Relaxed structures: NaSrIn3P4

In NaSrIn3P4, one Na atom in 4 was replaced by Mg, Cd or Pb. All runs used one cell of 36 atoms, in which the atoms and the lattice relaxed.

NaSrIn3P4 (P-43m), relaxed in r2SCAN:
{"group": "P-43m", "cell": {"a": 6.294}, "sites": [["In", "3c", 0, 0.5, 0.5], ["Na", "1b", 0.5, 0.5, 0.5], ["P", "4e", 0.2616, 0.2616, 0.2616], ["Sr", "1a", 0, 0, 0]]}

Mg substituting for Na in NaSrIn3P4 (P-43m), 1 in 4, relaxed in r2SCAN:
{"group": "I-43m", "cell": {"a": 12.615}, "sites": [["In", "12d", 0, 0.25, 0.5], ["In", "12e", 0, 0, 0.2549], ["Mg", "2a", 0, 0, 0], ["Na", "6b", 0, 0, 0.5], ["P", "8c", 0.1134, 0.1134, 0.8866], ["P", "24g", 0.1191, 0.3798, 0.6202], ["Sr", "8c", 0.2453, 0.2453, 0.7547]]}

Mg substituting for Na in NaSrIn3P4 (P-43m), 1 in 4, relaxed in PBE:
{"group": "I-43m", "cell": {"a": 12.712}, "sites": [["In", "12d", 0, 0.25, 0.5], ["In", "12e", 0, 0, 0.2548], ["Mg", "2a", 0, 0, 0], ["Na", "6b", 0, 0, 0.5], ["P", "8c", 0.1136, 0.1136, 0.8864], ["P", "24g", 0.1195, 0.3793, 0.6207], ["Sr", "8c", 0.2453, 0.2453, 0.7547]]}

Cd substituting for Na in NaSrIn3P4 (P-43m), 1 in 4, relaxed in r2SCAN:
{"group": "I-43m", "cell": {"a": 12.644}, "sites": [["Cd", "2a", 0, 0, 0], ["In", "12d", 0, 0.25, 0.5], ["In", "12e", 0, 0, 0.2561], ["Na", "6b", 0, 0, 0.5], ["P", "8c", 0.116, 0.116, 0.884], ["P", "24g", 0.1181, 0.3798, 0.6202], ["Sr", "8c", 0.2471, 0.2471, 0.7529]]}

Pb substituting for Na in NaSrIn3P4 (P-43m), 1 in 4, relaxed in r2SCAN:
{"group": "I-43m", "cell": {"a": 12.739}, "sites": [["In", "12d", 0, 0.25, 0.5], ["In", "12e", 0, 0, 0.2615], ["Na", "6b", 0, 0, 0.5], ["P", "8c", 0.1203, 0.1203, 0.8797], ["P", "24g", 0.1153, 0.3795, 0.6205], ["Pb", "2a", 0, 0, 0], ["Sr", "8c", 0.2481, 0.2481, 0.2481]]}

Pb substituting for Na in NaSrIn3P4 (P-43m), 1 in 4, relaxed in PBE:
{"group": "I-43m", "cell": {"a": 12.839}, "sites": [["In", "12d", 0, 0.25, 0.5], ["In", "12e", 0, 0, 0.2611], ["Na", "6b", 0, 0, 0.5], ["P", "8c", 0.1207, 0.1207, 0.8793], ["P", "24g", 0.116, 0.3791, 0.6209], ["Pb", "2a", 0, 0, 0], ["Sr", "8c", 0.2481, 0.2481, 0.2481]]}
